Relaxed structures: HfSe2 on HfS3

In the stack, the two sheets are strained by up to about 3% to share a cell.

The stack (Hf28S48Se24), relaxed in r2SCAN+rVV10:
100
Lattice="7.3439 0 0 3.6719 19.9718 0 0 0 26.3839" pbc="T T F"
S 0.92 0.781 7.015
S 4.592 0.781 7.015
S 0.918 2.851 7.01
S 4.59 2.851 7.01
S 4.591 5.774 7.016
S 8.263 5.774 7.016
S 4.59 7.844 7.01
S 8.262 7.844 7.01
S 4.591 10.767 7.015
S 8.263 10.767 7.015
S 4.59 12.837 7.01
S 8.262 12.837 7.01
S 4.592 15.76 7.015
S 8.264 15.76 7.015
S 4.59 17.829 7.01
S 8.262 17.829 7.01
Hf 2.755 1.819 8.544
Hf 6.427 1.819 8.544
Hf 2.754 6.811 8.544
Hf 6.426 6.811 8.544
Hf 2.754 11.805 8.543
Hf 6.426 11.805 8.543
Hf 6.426 16.797 8.544
Hf 10.098 16.797 8.544
S 2.753 4.315 9.492
S 6.425 4.315 9.492
S 2.754 9.309 9.488
S 6.426 9.309 9.488
S 2.754 14.301 9.49
S 6.426 14.301 9.49
S 6.425 19.294 9.489
S 10.097 19.294 9.489
S 0.918 1.82 10.384
S 4.59 1.82 10.384
S 4.59 6.812 10.383
S 8.262 6.812 10.383
S 4.59 11.806 10.384
S 8.262 11.806 10.384
S 4.59 16.797 10.383
S 8.262 16.797 10.383
Hf 0.916 4.316 11.332
Hf 4.588 4.316 11.332
Hf 4.591 9.311 11.325
Hf 8.263 9.311 11.325
Hf 4.592 14.301 11.329
Hf 8.264 14.301 11.329
Hf 4.589 19.293 11.326
Hf 8.261 19.293 11.326
S 2.764 8.275 12.843
S 6.436 8.275 12.843
S 2.761 0.358 12.851
S 6.433 0.358 12.851
S 2.754 3.285 12.869
S 6.426 3.285 12.869
S 2.747 5.355 12.862
S 6.419 5.355 12.862
S 2.746 10.344 12.861
S 6.418 10.344 12.861
S 2.755 13.271 12.867
S 6.427 13.271 12.867
S 6.431 15.34 12.852
S 10.103 15.34 12.852
S 6.418 18.261 12.858
S 10.09 18.261 12.858
Se 2.142 1.3 16.274
Se 5.814 1.3 16.274
Se 3.986 4.626 16.266
Se 7.658 4.626 16.266
Se 2.141 7.954 16.276
Se 5.813 7.954 16.276
Se 3.985 11.286 16.265
Se 7.657 11.286 16.265
Se 5.813 14.612 16.278
Se 9.485 14.612 16.278
Se 3.985 17.94 16.267
Se 7.657 17.94 16.267
Hf 0.31 0.172 17.826
Hf 3.981 0.172 17.826
Hf 2.147 3.5 17.825
Hf 5.819 3.5 17.825
Hf 3.98 6.828 17.827
Hf 7.652 6.828 17.827
Hf 2.146 10.159 17.825
Hf 5.818 10.159 17.825
Hf 3.981 13.483 17.827
Hf 7.653 13.483 17.827
Hf 5.819 16.815 17.826
Hf 9.491 16.815 17.826
Se 3.981 2.371 19.381
Se 7.653 2.371 19.381
Se 2.145 5.697 19.382
Se 5.817 5.697 19.382
Se 3.981 9.028 19.381
Se 7.653 9.028 19.381
Se 5.817 12.355 19.382
Se 9.489 12.355 19.382
Se 3.981 15.685 19.381
Se 7.653 15.685 19.381
Se 5.818 19.012 19.381
Se 9.49 19.012 19.381
